Relaxed structures from a DFT study of the gas-phase reaction Hf(CH3O)3Cp + SiH(NH2)3 → HfH(CH3O)3 + Si(NH2)3(cyclo[CHCHCHCHCH]); second reactant: a molecular model of a hydride on nitride, surface modeled: silicon nitride

They can include metastable forms and fragments. Learned potentials proposed many of the starting structures.

The reactants' complex (8 C, 21 H, 1 Hf, 3 N, 3 O and 1 Si atoms, singlet), relaxed in ωB97X-D3(BJ):
37
pbc="F F F"
Hf -0.17 -0.67 -0.176
C 1.084 -2.851 1.95
H 1.545 -3.769 1.543
H 0.169 -3.15 2.499
H 1.791 -2.42 2.685
O 0.799 -1.947 0.937
C 1.556 1.026 1.855
H 1.432 0.09 2.422
H 2.624 1.303 1.873
H 0.985 1.83 2.355
O 1.105 0.864 0.531
C 0.292 -3.041 -2.121
H -0.697 -3.531 -2.211
H 0.856 -3.561 -1.324
H 0.827 -3.194 -3.076
O 0.158 -1.675 -1.847
C -2.644 -0.699 -0.639
H -2.949 -0.868 -1.672
C -2.382 -1.707 0.325
H -2.462 -2.783 0.168
C -1.982 -1.066 1.528
H -1.695 -1.567 2.453
C -1.984 0.33 1.304
H -1.7 1.101 2.021
C -2.392 0.558 -0.037
H -2.483 1.534 -0.514
N -0.13 3.778 -1.52
H 0.242 4.025 -2.428
H -0.431 4.61 -1.034
Si 0.598 2.489 -0.552
H -0.241 2.778 0.647
N 2.276 2.856 -0.63
H 2.594 3.744 -0.978
H 3.002 2.296 -0.219
N 0.115 1.114 -1.638
H -0.616 1.374 -2.287
H 0.906 0.798 -2.194

The reactants' complex (8 C, 21 H, 1 Hf, 3 N, 3 O and 1 Si atoms, singlet), relaxed in ωB97X-D3(BJ):
37
pbc="F F F"
Hf 0.583 -0.028 0.4
C 3.673 0.19 0.508
H 4.492 0.27 -0.23
H 3.984 -0.55 1.271
H 3.567 1.17 1.01
O 2.484 -0.196 -0.121
C 0.865 2.571 2.394
H 0.113 3.367 2.231
H 0.64 2.09 3.366
H 1.853 3.061 2.484
O 0.858 1.652 1.354
C -1.844 1.844 -0.356
H -1.949 2.678 -1.071
H -2.826 1.344 -0.264
H -1.56 2.261 0.623
O -0.873 0.927 -0.801
C 0.678 -2.312 1.451
H 1.49 -2.965 1.131
C 0.742 -1.361 2.501
H 1.605 -1.163 3.138
C -0.513 -0.699 2.567
H -0.778 0.099 3.261
C -1.343 -1.229 1.553
H -2.361 -0.916 1.322
C -0.607 -2.225 0.86
H -0.973 -2.812 0.018
N -1.393 0.849 -3.332
H -1.19 1.807 -3.108
H -1.764 0.716 -4.257
Si -1.364 -0.444 -2.2
H -2.481 -0.718 -1.25
N 0.317 -0.941 -1.722
H 1.012 -0.422 -2.254
H 0.491 -1.923 -1.891
N -1.714 -1.855 -3.208
H -2.68 -2.139 -3.29
H -1.237 -2.002 -4.087
